Relaxed surfaces of Pb13Ca3Pd4 (Pm-3n)

Miller indices refer to the conventional cell with roughly a = 10.2 Å. A slab's termination, or an adsorbate's site, needn't be the most stable one. Unless it was free, the lattice is the bulk crystal's, which may come from another functional.

A (110) slab (12 Ca, 52 Pb and 16 Pd atoms), relaxed in RPBE with the first 46 atoms held:
80
Lattice="10.4754 0 0 0 14.8144 0 0 0 29.8344" pbc="T T F"
Pd 2.619 0 11.214
Pd 7.857 0 11.214
Pd 2.619 7.407 11.214
Pd 7.857 7.407 11.214
Ca 2.619 11.111 11.214
Ca 7.857 11.111 11.214
Pb 5.238 8.538 11.494
Pb 0 13.684 11.494
Pb 1.621 2.277 12.64
Pb 8.854 2.277 12.64
Pb 3.617 5.13 12.64
Pb 6.859 5.13 12.64
Ca 5.238 1.852 13.065
Ca 0 5.555 13.065
Pb 2.018 8.554 13.771
Pb 8.457 8.554 13.771
Pb 5.238 10.83 13.787
Pb 0 11.391 13.787
Pb 3.22 13.668 13.771
Pb 7.256 13.668 13.771
Pb 0 0 14.917
Pd 2.619 3.704 14.917
Pd 7.857 3.704 14.917
Pb 5.238 7.407 14.917
Pd 2.619 11.111 14.917
Pd 7.857 11.111 14.917
Pb 0 3.423 16.048
Pb 5.238 3.984 16.048
Pb 3.22 1.146 16.064
Pb 7.256 1.146 16.064
Pb 2.018 6.261 16.064
Pb 8.457 6.261 16.064
Ca 0 9.259 16.769
Ca 5.238 12.963 16.769
Pb 3.617 9.684 17.194
Pb 6.859 9.684 17.194
Pb 1.621 12.538 17.194
Pb 8.854 12.538 17.194
Pb 0 1.13 18.34
Pb 5.238 6.277 18.34
Pd 2.619 0 18.621
Pd 7.857 0 18.621
Ca 2.619 3.704 18.621
Ca 7.857 3.704 18.621
Pd 2.619 7.407 18.621
Pd 7.857 7.407 18.621
Pb 0 7.244 7.51
Pb 0 10.602 8.012
Pd 2.619 11.141 8.321
Pd 7.856 11.141 8.321
Pb 3.122 8.324 8.514
Pb 7.353 8.324 8.514
Pb 1.76 13.783 8.602
Pb 8.715 13.783 8.602
Pb 5.238 11.17 8.877
Pb 1.646 5.173 9.644
Pb 8.83 5.173 9.644
Ca 0 1.784 9.681
Ca 5.238 5.62 9.679
Pb 3.577 2.351 9.814
Pb 6.898 2.351 9.814
Pb 0 8.513 10.682
Pb 5.238 13.718 10.924
Pb 0 6.311 18.91
Pb 5.238 1.106 19.153
Pb 1.66 9.759 20.021
Pb 8.815 9.759 20.021
Ca 5.238 9.191 20.153
Pb 3.592 12.58 20.191
Pb 6.883 12.58 20.191
Ca 0 13.027 20.155
Pb 0 3.763 20.958
Pb 3.478 6.376 21.232
Pb 6.998 6.376 21.232
Pb 2.116 0.917 21.32
Pb 8.36 0.917 21.32
Pd 2.619 3.734 21.514
Pd 7.857 3.734 21.514
Pb 5.238 3.194 21.823
Pb 5.238 14.651 22.325

A (110) slab (12 Ca, 52 Pb and 16 Pd atoms), relaxed in RPBE with the first 43 atoms held:
80
Lattice="10.4754 0 0 0 14.8144 0 0 0 29.8344" pbc="T T F"
Pb 0 7.244 6.26
Pb 0 10.602 6.762
Pd 2.619 11.141 7.071
Pd 7.856 11.141 7.071
Pb 3.122 8.324 7.264
Pb 7.353 8.324 7.264
Pb 1.76 13.783 7.352
Pb 8.715 13.783 7.352
Pb 5.238 11.17 7.627
Ca 0 1.784 8.431
Pb 1.646 5.173 8.394
Pb 8.83 5.173 8.394
Ca 5.238 5.62 8.429
Pb 3.577 2.351 8.564
Pb 6.898 2.351 8.564
Pb 0 8.513 9.432
Pb 5.238 13.718 9.674
Pd 2.619 0 9.964
Pd 7.857 0 9.964
Pd 2.619 7.407 9.964
Pd 7.857 7.407 9.964
Ca 2.619 11.111 9.964
Ca 7.857 11.111 9.964
Pb 5.238 8.538 10.244
Pb 0 13.684 10.244
Pb 1.621 2.277 11.39
Pb 8.854 2.277 11.39
Pb 3.617 5.13 11.39
Pb 6.859 5.13 11.39
Ca 5.238 1.852 11.815
Ca 0 5.555 11.815
Pb 2.018 8.554 12.521
Pb 8.457 8.554 12.521
Pb 5.238 10.83 12.537
Pb 0 11.391 12.537
Pb 3.22 13.668 12.521
Pb 7.256 13.668 12.521
Pb 0 0 13.667
Pd 2.619 3.704 13.667
Pd 7.857 3.704 13.667
Pb 5.238 7.407 13.667
Pd 2.619 11.111 13.667
Pd 7.857 11.111 13.667
Pb 5.238 4.021 14.742
Pb 0 3.386 14.828
Pb 3.211 1.136 14.854
Pb 7.265 1.136 14.854
Pb 1.928 6.253 14.869
Pb 8.547 6.253 14.869
Ca 0 9.255 15.496
Ca 5.238 13.012 15.63
Pb 3.604 9.647 15.836
Pb 6.872 9.647 15.836
Pb 1.67 12.462 15.962
Pb 8.806 12.462 15.962
Pb 5.238 6.119 17.179
Pb 0 1.314 17.343
Ca 2.679 3.692 17.389
Ca 7.796 3.692 17.389
Pd 2.675 7.461 17.403
Pd 7.801 7.461 17.403
Pd 2.554 14.763 17.364
Pd 7.922 14.763 17.364
Pb 0 6.401 17.751
Pb 5.238 1.015 17.972
Pb 1.659 9.812 18.716
Pb 8.817 9.812 18.716
Ca 5.238 9.174 18.779
Ca 0 13.06 18.83
Pb 3.597 12.613 19.015
Pb 6.879 12.613 19.015
Pb 0 3.86 19.826
Pb 3.472 6.39 20.003
Pb 7.004 6.39 20.003
Pb 2.16 0.927 20.094
Pb 8.315 0.927 20.094
Pd 2.629 3.749 20.287
Pd 7.846 3.749 20.287
Pb 5.238 3.177 20.603
Pb 5.238 14.62 21.172

A (110) slab with H added as an adsorbate (12 Ca, 1 H, 52 Pb and 16 Pd atoms), relaxed in RPBE with the first 43 atoms held:
81
Lattice="10.4754 0 0 0 14.8144 0 0 0 29.8344" pbc="T T F"
Pb 0 7.244 6.26
Pb 0 10.602 6.762
Pd 2.619 11.141 7.071
Pd 7.856 11.141 7.071
Pb 3.122 8.324 7.264
Pb 7.353 8.324 7.264
Pb 1.76 13.783 7.352
Pb 8.715 13.783 7.352
Pb 5.238 11.17 7.627
Ca 0 1.784 8.431
Pb 1.646 5.173 8.394
Pb 8.83 5.173 8.394
Ca 5.238 5.62 8.429
Pb 3.577 2.351 8.564
Pb 6.898 2.351 8.564
Pb 0 8.513 9.432
Pb 5.238 13.718 9.674
Pd 2.619 0 9.964
Pd 7.857 0 9.964
Pd 2.619 7.407 9.964
Pd 7.857 7.407 9.964
Ca 2.619 11.111 9.964
Ca 7.857 11.111 9.964
Pb 5.238 8.538 10.244
Pb 0 13.684 10.244
Pb 1.621 2.277 11.39
Pb 8.854 2.277 11.39
Pb 3.617 5.13 11.39
Pb 6.859 5.13 11.39
Ca 5.238 1.852 11.815
Ca 0 5.555 11.815
Pb 2.018 8.554 12.521
Pb 8.457 8.554 12.521
Pb 5.238 10.83 12.537
Pb 0 11.391 12.537
Pb 3.22 13.668 12.521
Pb 7.256 13.668 12.521
Pb 0 0 13.667
Pd 2.619 3.704 13.667
Pd 7.857 3.704 13.667
Pb 5.238 7.407 13.667
Pd 2.619 11.111 13.667
Pd 7.857 11.111 13.667
Pb 5.257 4.11 14.714
Pb 3.26 1.111 14.84
Pb 7.284 1.153 14.828
Pb 10.463 3.306 14.788
Pb 8.58 6.246 14.85
Pb 1.824 6.269 14.86
Ca 10.378 9.271 15.478
Ca 5.201 12.998 15.563
Pb 3.549 9.473 15.766
Pb 6.855 9.74 15.93
Pb 8.804 12.599 15.87
Pb 1.703 12.499 16.013
Ca 2.601 3.734 17.029
Ca 7.964 3.768 17.321
Pd 7.859 0.003 17.422
Pb 0.055 1.181 17.373
Pb 5.26 5.96 17.421
Pd 7.785 7.408 17.362
Pd 2.692 7.302 17.512
Pd 2.693 14.811 17.498
Pb 5.269 1.359 17.729
Pb 10.459 6.272 17.834
Ca 5.118 9.161 18.719
Pb 1.593 9.716 18.663
Pb 8.75 9.688 18.788
Pb 6.819 12.472 18.777
Ca 10.252 12.825 18.841
Pb 3.545 12.472 18.956
Pd 3.208 2.492 19.577
Pb 0.536 3.449 19.984
Pb 3.07 5.732 20.005
Pb 8.163 1.248 20.074
Pd 8.322 4.186 20.181
Pb 7.021 6.747 20.18
Pb 1.622 0.269 20.356
Pb 5.57 3.66 20.617
H 8.913 5.701 20.587
Pb 4.785 0.246 20.82

A (110) slab with H added as an adsorbate (12 Ca, 1 H, 52 Pb and 16 Pd atoms), relaxed in RPBE with the first 43 atoms held:
81
Lattice="10.4754 0 0 0 14.8144 0 0 0 29.8344" pbc="T T F"
Pb 0 7.244 6.26
Pb 0 10.602 6.762
Pd 2.619 11.141 7.071
Pd 7.856 11.141 7.071
Pb 3.122 8.324 7.264
Pb 7.353 8.324 7.264
Pb 1.76 13.783 7.352
Pb 8.715 13.783 7.352
Pb 5.238 11.17 7.627
Ca 0 1.784 8.431
Pb 1.646 5.173 8.394
Pb 8.83 5.173 8.394
Ca 5.238 5.62 8.429
Pb 3.577 2.351 8.564
Pb 6.898 2.351 8.564
Pb 0 8.513 9.432
Pb 5.238 13.718 9.674
Pd 2.619 0 9.964
Pd 7.857 0 9.964
Pd 2.619 7.407 9.964
Pd 7.857 7.407 9.964
Ca 2.619 11.111 9.964
Ca 7.857 11.111 9.964
Pb 5.238 8.538 10.244
Pb 0 13.684 10.244
Pb 1.621 2.277 11.39
Pb 8.854 2.277 11.39
Pb 3.617 5.13 11.39
Pb 6.859 5.13 11.39
Ca 5.238 1.852 11.815
Ca 0 5.555 11.815
Pb 2.018 8.554 12.521
Pb 8.457 8.554 12.521
Pb 5.238 10.83 12.537
Pb 0 11.391 12.537
Pb 3.22 13.668 12.521
Pb 7.256 13.668 12.521
Pb 0 0 13.667
Pd 2.619 3.704 13.667
Pd 7.857 3.704 13.667
Pb 5.238 7.407 13.667
Pd 2.619 11.111 13.667
Pd 7.857 11.111 13.667
Pb 5.23 3.974 14.741
Pb 7.153 1.138 14.847
Pb 0.014 3.319 14.797
Pb 8.644 6.208 14.825
Pb 3.193 1.141 14.906
Pb 1.957 6.254 14.943
Ca 10.359 9.248 15.485
Ca 5.164 13.024 15.601
Pb 3.573 9.555 15.785
Pb 8.83 12.671 15.809
Pb 6.85 9.867 15.957
Pb 1.642 12.418 15.979
Pb 5.34 6.17 17.049
Pd 7.84 7.516 17.213
Ca 7.764 3.639 17.344
Pd 7.909 0.038 17.367
Ca 2.709 3.689 17.431
Pd 2.459 14.762 17.407
Pb 10.457 1.446 17.469
Pd 2.744 7.403 17.592
Pb 10.46 6.348 17.774
Pb 5.192 0.945 18.129
Pb 1.499 9.894 18.609
Ca 5.155 9.172 18.753
Ca 10.393 13.184 18.805
Pb 8.734 9.692 18.863
Pb 6.864 12.59 18.9
Pb 3.581 12.581 18.97
H 3.119 7.896 19.162
Pb 7.417 6.539 19.931
Pb 10.367 3.869 20.004
Pb 8.196 0.945 20.138
Pb 4.137 5.935 20.104
Pb 2.142 0.834 20.204
Pd 7.604 3.765 20.208
Pd 2.627 3.614 20.29
Pb 5.175 2.694 21.067
Pb 5.202 14.286 21.3

A (110) slab with H added as an adsorbate (12 Ca, 1 H, 52 Pb and 16 Pd atoms), relaxed in RPBE with the first 43 atoms held:
81
Lattice="10.4754 0 0 0 14.8144 0 0 0 29.8344" pbc="T T F"
Pb 0 7.244 6.26
Pb 0 10.602 6.762
Pd 2.619 11.141 7.071
Pd 7.856 11.141 7.071
Pb 3.122 8.324 7.264
Pb 7.353 8.324 7.264
Pb 1.76 13.783 7.352
Pb 8.715 13.783 7.352
Pb 5.238 11.17 7.627
Ca 0 1.784 8.431
Pb 1.646 5.173 8.394
Pb 8.83 5.173 8.394
Ca 5.238 5.62 8.429
Pb 3.577 2.351 8.564
Pb 6.898 2.351 8.564
Pb 0 8.513 9.432
Pb 5.238 13.718 9.674
Pd 2.619 0 9.964
Pd 7.857 0 9.964
Pd 2.619 7.407 9.964
Pd 7.857 7.407 9.964
Ca 2.619 11.111 9.964
Ca 7.857 11.111 9.964
Pb 5.238 8.538 10.244
Pb 0 13.684 10.244
Pb 1.621 2.277 11.39
Pb 8.854 2.277 11.39
Pb 3.617 5.13 11.39
Pb 6.859 5.13 11.39
Ca 5.238 1.852 11.815
Ca 0 5.555 11.815
Pb 2.018 8.554 12.521
Pb 8.457 8.554 12.521
Pb 5.238 10.83 12.537
Pb 0 11.391 12.537
Pb 3.22 13.668 12.521
Pb 7.256 13.668 12.521
Pb 0 0 13.667
Pd 2.619 3.704 13.667
Pd 7.857 3.704 13.667
Pb 5.238 7.407 13.667
Pd 2.619 11.111 13.667
Pd 7.857 11.111 13.667
Pb 5.239 4.062 14.727
Pb 3.196 1.137 14.824
Pb 10.469 3.343 14.793
Pb 1.935 6.247 14.874
Pb 8.541 6.246 14.853
Pb 7.288 1.127 14.95
Ca 10.433 9.237 15.519
Ca 5.161 12.982 15.549
Pb 3.617 9.548 15.785
Pb 8.845 12.752 15.781
Pb 6.924 9.717 15.928
Pb 1.639 12.361 16.034
Pb 5.225 6.032 17.327
Pb 10.448 1.359 17.374
Ca 2.624 3.73 17.398
Ca 7.891 3.836 17.442
Pd 2.656 7.422 17.444
Pd 7.756 7.411 17.373
Pd 2.484 14.755 17.353
Pb 5.198 1.188 17.659
Pb 10.462 6.382 17.745
Pd 7.846 14.72 17.694
Pb 6.995 12.034 18.536
Pb 1.613 9.8 18.732
Ca 5.134 9.113 18.785
Pb 3.586 12.494 18.822
Ca 10.401 13.13 18.932
Pb 8.86 9.4 19.088
Pb 0.11 4.03 20.001
Pb 2.246 0.823 20.092
Pb 5.349 3.423 20.057
Pb 3.443 6.363 20.1
Pb 8.618 1.204 20.213
Pb 6.956 6.555 20.15
Pd 2.7 3.612 20.312
Pd 7.956 3.962 20.39
Pb 5.936 14.331 20.379
H 0.143 0.059 20.461

A (110) slab (12 Ca, 52 Pb and 16 Pd atoms), relaxed in RPBE with the first 43 atoms held:
80
Lattice="10.4754 0 0 0 14.8144 0 0 0 29.8344" pbc="T T F"
Pb 0 7.244 6.26
Pb 0 10.602 6.762
Pd 2.619 11.141 7.071
Pd 7.856 11.141 7.071
Pb 3.122 8.324 7.264
Pb 7.353 8.324 7.264
Pb 1.76 13.783 7.352
Pb 8.715 13.783 7.352
Pb 5.238 11.17 7.627
Ca 0 1.784 8.431
Pb 1.646 5.173 8.394
Pb 8.83 5.173 8.394
Ca 5.238 5.62 8.429
Pb 3.577 2.351 8.564
Pb 6.898 2.351 8.564
Pb 0 8.513 9.432
Pb 5.238 13.718 9.674
Pd 2.619 0 9.964
Pd 7.857 0 9.964
Pd 2.619 7.407 9.964
Pd 7.857 7.407 9.964
Ca 2.619 11.111 9.964
Ca 7.857 11.111 9.964
Pb 5.238 8.538 10.244
Pb 0 13.684 10.244
Pb 1.621 2.277 11.39
Pb 8.854 2.277 11.39
Pb 3.617 5.13 11.39
Pb 6.859 5.13 11.39
Ca 5.238 1.852 11.815
Ca 0 5.555 11.815
Pb 2.018 8.554 12.521
Pb 8.457 8.554 12.521
Pb 5.238 10.83 12.537
Pb 0 11.391 12.537
Pb 3.22 13.668 12.521
Pb 7.256 13.668 12.521
Pb 0 0 13.667
Pd 2.619 3.704 13.667
Pd 7.857 3.704 13.667
Pb 5.238 7.407 13.667
Pd 2.619 11.111 13.667
Pd 7.857 11.111 13.667
Pb 5.239 4.118 14.68
Pb 7.245 1.136 14.802
Pb 0.007 3.268 14.761
Pb 8.668 6.222 14.828
Pb 3.265 1.123 14.852
Pb 1.83 6.253 14.903
Ca 10.36 9.22 15.511
Ca 5.213 12.982 15.574
Pb 3.51 9.48 15.807
Pb 6.798 9.749 15.882
Pb 8.799 12.549 15.92
Pb 1.689 12.487 15.984
Ca 2.653 3.748 17.092
Ca 7.822 3.705 17.127
Pd 7.817 7.483 17.234
Pb 5.259 6.062 17.314
Pd 7.981 0.069 17.368
Pd 2.605 14.788 17.44
Pb 0.099 1.412 17.505
Pd 2.62 7.31 17.557
Pb 5.278 1.143 17.82
Pb 10.366 6.194 18.029
Pb 1.599 9.766 18.685
Pb 8.754 9.805 18.716
Ca 5.144 9.171 18.753
Ca 10.362 12.967 18.814
Pb 6.869 12.707 18.939
Pb 3.611 12.572 19
Pd 3.491 2.611 19.623
Pd 8.692 4.227 19.754
Pb 8.335 1.272 20.044
Pb 3.346 5.789 20.027
Pb 7.276 6.681 19.993
Pb 1.829 0.406 20.35
Pb 0.859 3.559 20.393
Pb 5.941 3.7 20.606
Pb 5.026 0.337 21.011

A (110) slab with CO added as an adsorbate (1 C, 12 Ca, 1 O, 52 Pb and 16 Pd atoms), relaxed in RPBE with the first 43 atoms held:
82
Lattice="10.4754 0 0 0 14.8144 0 0 0 29.8344" pbc="T T F"
Pb 0 7.244 6.26
Pb 0 10.602 6.762
Pd 2.619 11.141 7.071
Pd 7.856 11.141 7.071
Pb 3.122 8.324 7.264
Pb 7.353 8.324 7.264
Pb 1.76 13.783 7.352
Pb 8.715 13.783 7.352
Pb 5.238 11.17 7.627
Ca 0 1.784 8.431
Pb 1.646 5.173 8.394
Pb 8.83 5.173 8.394
Ca 5.238 5.62 8.429
Pb 3.577 2.351 8.564
Pb 6.898 2.351 8.564
Pb 0 8.513 9.432
Pb 5.238 13.718 9.674
Pd 2.619 0 9.964
Pd 7.857 0 9.964
Pd 2.619 7.407 9.964
Pd 7.857 7.407 9.964
Ca 2.619 11.111 9.964
Ca 7.857 11.111 9.964
Pb 5.238 8.538 10.244
Pb 0 13.684 10.244
Pb 1.621 2.277 11.39
Pb 8.854 2.277 11.39
Pb 3.617 5.13 11.39
Pb 6.859 5.13 11.39
Ca 5.238 1.852 11.815
Ca 0 5.555 11.815
Pb 2.018 8.554 12.521
Pb 8.457 8.554 12.521
Pb 5.238 10.83 12.537
Pb 0 11.391 12.537
Pb 3.22 13.668 12.521
Pb 7.256 13.668 12.521
Pb 0 0 13.667
Pd 2.619 3.704 13.667
Pd 7.857 3.704 13.667
Pb 5.238 7.407 13.667
Pd 2.619 11.111 13.667
Pd 7.857 11.111 13.667
Pb 3.068 1.131 14.804
Pb 10.472 3.383 14.814
Pb 5.242 3.937 14.804
Pb 1.868 6.248 14.819
Pb 7.411 1.099 14.932
Pb 8.52 6.247 14.883
Ca 0.001 9.233 15.477
Ca 5.152 12.965 15.486
Pb 3.608 9.632 15.889
Pb 6.925 9.712 15.923
Pb 8.759 12.636 15.933
Pb 1.624 12.398 15.995
Pb 5.284 6.157 17.196
Pb 5.17 1.157 17.427
Pb 0.04 1.349 17.375
Ca 7.915 3.679 17.4
Ca 2.539 3.881 17.433
Pd 2.652 7.367 17.363
Pd 2.539 14.752 17.377
Pd 7.844 7.453 17.476
Pb 10.461 6.337 17.731
Pd 7.967 0.025 17.807
Ca 5.326 9.149 18.849
Pb 1.727 9.745 18.779
Pb 8.903 9.77 18.774
Pb 6.865 12.366 18.776
Pb 3.576 12.475 18.833
Ca 0.014 13.012 18.85
Pb 5.139 3.671 19.652
Pb 2.26 1.116 20.017
Pb 0.028 4.008 20.05
Pb 7.149 6.257 20.085
Pb 3.454 6.538 20.058
Pd 7.819 3.337 20.261
Pb 6.317 0.636 20.397
Pb 9.379 0.939 20.461
Pd 2.653 3.87 20.918
C 2.763 3.83 22.864
O 2.802 3.813 24.021

A (110) slab with CO added as an adsorbate (1 C, 12 Ca, 1 O, 52 Pb and 16 Pd atoms), relaxed in RPBE with the first 43 atoms held:
82
Lattice="10.4754 0 0 0 14.8144 0 0 0 29.8344" pbc="T T F"
Pb 0 7.244 6.26
Pb 0 10.602 6.762
Pd 2.619 11.141 7.071
Pd 7.856 11.141 7.071
Pb 3.122 8.324 7.264
Pb 7.353 8.324 7.264
Pb 1.76 13.783 7.352
Pb 8.715 13.783 7.352
Pb 5.238 11.17 7.627
Ca 0 1.784 8.431
Pb 1.646 5.173 8.394
Pb 8.83 5.173 8.394
Ca 5.238 5.62 8.429
Pb 3.577 2.351 8.564
Pb 6.898 2.351 8.564
Pb 0 8.513 9.432
Pb 5.238 13.718 9.674
Pd 2.619 0 9.964
Pd 7.857 0 9.964
Pd 2.619 7.407 9.964
Pd 7.857 7.407 9.964
Ca 2.619 11.111 9.964
Ca 7.857 11.111 9.964
Pb 5.238 8.538 10.244
Pb 0 13.684 10.244
Pb 1.621 2.277 11.39
Pb 8.854 2.277 11.39
Pb 3.617 5.13 11.39
Pb 6.859 5.13 11.39
Ca 5.238 1.852 11.815
Ca 0 5.555 11.815
Pb 2.018 8.554 12.521
Pb 8.457 8.554 12.521
Pb 5.238 10.83 12.537
Pb 0 11.391 12.537
Pb 3.22 13.668 12.521
Pb 7.256 13.668 12.521
Pb 0 0 13.667
Pd 2.619 3.704 13.667
Pd 7.857 3.704 13.667
Pb 5.238 7.407 13.667
Pd 2.619 11.111 13.667
Pd 7.857 11.111 13.667
Pb 3.095 1.132 14.788
Pb 10.466 3.448 14.832
Pb 5.249 3.946 14.804
Pb 1.938 6.269 14.823
Pb 7.406 1.104 14.922
Pb 8.466 6.259 14.887
Ca 10.469 9.21 15.498
Ca 5.152 12.984 15.497
Pb 3.616 9.623 15.865
Pb 6.923 9.728 15.93
Pb 8.777 12.634 15.933
Pb 1.623 12.377 16.003
Pb 0.041 1.251 17.246
Pb 5.287 6.14 17.234
Pd 2.56 14.726 17.336
Ca 7.934 3.655 17.439
Ca 2.531 3.855 17.365
Pd 2.651 7.4 17.381
Pb 5.168 1.192 17.466
Pd 7.838 7.466 17.471
Pb 10.455 6.322 17.735
Pd 7.936 0.017 17.754
Ca 5.305 9.155 18.829
Pb 8.896 9.746 18.807
Pb 1.724 9.762 18.773
Pb 6.875 12.355 18.758
Pb 3.59 12.494 18.844
Ca 0.019 12.969 18.919
Pb 5.171 3.684 19.735
Pb 2.287 1.095 19.963
Pb 7.191 6.297 20.104
Pb 3.435 6.562 20.067
Pb 9.399 1.017 20.325
Pd 7.795 3.342 20.322
Pd 2.541 3.88 20.291
Pb 10.364 4.226 20.273
Pb 6.342 0.604 20.415
C 0.3 12.428 21.451
O 0.428 12.187 22.566

A (110) slab with H added as an adsorbate (12 Ca, 1 H, 52 Pb and 16 Pd atoms), relaxed in RPBE with the first 43 atoms held:
81
Lattice="10.4754 0 0 0 14.8144 0 0 0 29.8344" pbc="T T F"
Pb 0 7.244 6.26
Pb 0 10.602 6.762
Pd 2.619 11.141 7.071
Pd 7.856 11.141 7.071
Pb 3.122 8.324 7.264
Pb 7.353 8.324 7.264
Pb 1.76 13.783 7.352
Pb 8.715 13.783 7.352
Pb 5.238 11.17 7.627
Ca 0 1.784 8.431
Pb 1.646 5.173 8.394
Pb 8.83 5.173 8.394
Ca 5.238 5.62 8.429
Pb 3.577 2.351 8.564
Pb 6.898 2.351 8.564
Pb 0 8.513 9.432
Pb 5.238 13.718 9.674
Pd 2.619 0 9.964
Pd 7.857 0 9.964
Pd 2.619 7.407 9.964
Pd 7.857 7.407 9.964
Ca 2.619 11.111 9.964
Ca 7.857 11.111 9.964
Pb 5.238 8.538 10.244
Pb 0 13.684 10.244
Pb 1.621 2.277 11.39
Pb 8.854 2.277 11.39
Pb 3.617 5.13 11.39
Pb 6.859 5.13 11.39
Ca 5.238 1.852 11.815
Ca 0 5.555 11.815
Pb 2.018 8.554 12.521
Pb 8.457 8.554 12.521
Pb 5.238 10.83 12.537
Pb 0 11.391 12.537
Pb 3.22 13.668 12.521
Pb 7.256 13.668 12.521
Pb 0 0 13.667
Pd 2.619 3.704 13.667
Pd 7.857 3.704 13.667
Pb 5.238 7.407 13.667
Pd 2.619 11.111 13.667
Pd 7.857 11.111 13.667
Pb 3.104 1.131 14.798
Pb -0.001 3.415 14.82
Pb 5.248 3.983 14.78
Pb 1.967 6.269 14.834
Pb 7.412 1.096 14.922
Pb 8.507 6.249 14.867
Ca 0.022 9.229 15.505
Ca 5.189 13.002 15.49
Pb 6.908 9.663 15.89
Pb 1.606 12.49 15.913
Pb 3.594 9.739 15.956
Pb 8.746 12.584 15.966
Pb 5.257 6.154 17.233
Pb 0.044 1.337 17.37
Ca 7.893 3.651 17.371
Ca 2.588 3.825 17.351
Pd 2.668 7.441 17.392
Pd 7.826 7.418 17.447
Pd 2.565 14.76 17.371
Pb 5.183 1.218 17.476
Pb 10.462 6.274 17.694
Pd 7.951 0.013 17.759
Pb 8.862 9.769 18.745
Pb 1.684 9.778 18.807
Pb 6.874 12.399 18.819
Pb 3.596 12.45 18.754
Ca 0.053 12.989 18.829
Ca 5.319 9.127 18.879
Pb 5.229 3.784 19.749
Pb 2.299 1.124 20.012
Pb 7.499 6.247 20.075
Pb 3.099 6.723 20.14
Pb 10.417 4.05 20.17
Pd 7.831 3.22 20.258
Pd 2.62 3.919 20.283
Pb 6.289 0.641 20.433
Pb 9.381 0.864 20.436
H 5.067 7.436 20.376

A (110) slab with H added as an adsorbate (12 Ca, 1 H, 52 Pb and 16 Pd atoms), relaxed in RPBE with the first 43 atoms held:
81
Lattice="10.4754 0 0 0 14.8144 0 0 0 29.8344" pbc="T T F"
Pb 0 7.244 6.26
Pb 0 10.602 6.762
Pd 2.619 11.141 7.071
Pd 7.856 11.141 7.071
Pb 3.122 8.324 7.264
Pb 7.353 8.324 7.264
Pb 1.76 13.783 7.352
Pb 8.715 13.783 7.352
Pb 5.238 11.17 7.627
Ca 0 1.784 8.431
Pb 1.646 5.173 8.394
Pb 8.83 5.173 8.394
Ca 5.238 5.62 8.429
Pb 3.577 2.351 8.564
Pb 6.898 2.351 8.564
Pb 0 8.513 9.432
Pb 5.238 13.718 9.674
Pd 2.619 0 9.964
Pd 7.857 0 9.964
Pd 2.619 7.407 9.964
Pd 7.857 7.407 9.964
Ca 2.619 11.111 9.964
Ca 7.857 11.111 9.964
Pb 5.238 8.538 10.244
Pb 0 13.684 10.244
Pb 1.621 2.277 11.39
Pb 8.854 2.277 11.39
Pb 3.617 5.13 11.39
Pb 6.859 5.13 11.39
Ca 5.238 1.852 11.815
Ca 0 5.555 11.815
Pb 2.018 8.554 12.521
Pb 8.457 8.554 12.521
Pb 5.238 10.83 12.537
Pb 0 11.391 12.537
Pb 3.22 13.668 12.521
Pb 7.256 13.668 12.521
Pb 0 0 13.667
Pd 2.619 3.704 13.667
Pd 7.857 3.704 13.667
Pb 5.238 7.407 13.667
Pd 2.619 11.111 13.667
Pd 7.857 11.111 13.667
Pb 5.244 4.05 14.731
Pb 3.166 1.14 14.791
Pb 10.465 3.377 14.814
Pb 1.89 6.272 14.841
Pb 7.36 1.1 14.918
Pb 8.55 6.252 14.911
Ca 0.033 9.313 15.446
Ca 5.183 12.961 15.511
Pb 6.901 9.557 15.814
Pb 1.585 12.502 15.894
Pb 3.593 9.748 15.97
Pb 8.706 12.547 16.007
Pb 0.013 1.201 17.264
Ca 7.781 3.643 17.344
Ca 2.598 3.848 17.303
Pb 5.294 6.086 17.316
Pd 2.563 14.743 17.346
Pd 2.744 7.407 17.386
Pb 5.162 1.155 17.534
Pd 7.835 7.411 17.527
Pd 7.89 0.02 17.767
Pb 0.048 6.503 17.772
Pb 8.887 9.808 18.713
Ca 5.363 9.155 18.819
Pb 3.556 12.417 18.767
Ca 0.076 12.918 18.84
Pb 1.712 9.68 18.852
Pb 6.853 12.43 18.889
Pb 10.335 3.814 19.61
Pb 5.09 3.673 19.835
Pb 2.273 1.143 19.967
Pb 7.247 6.176 20.124
Pb 3.537 6.649 20.166
Pd 7.739 3.176 20.257
Pb 9.301 0.767 20.418
Pd 2.465 4.032 20.429
Pb 6.216 0.58 20.548
H 1.14 4.629 21.238
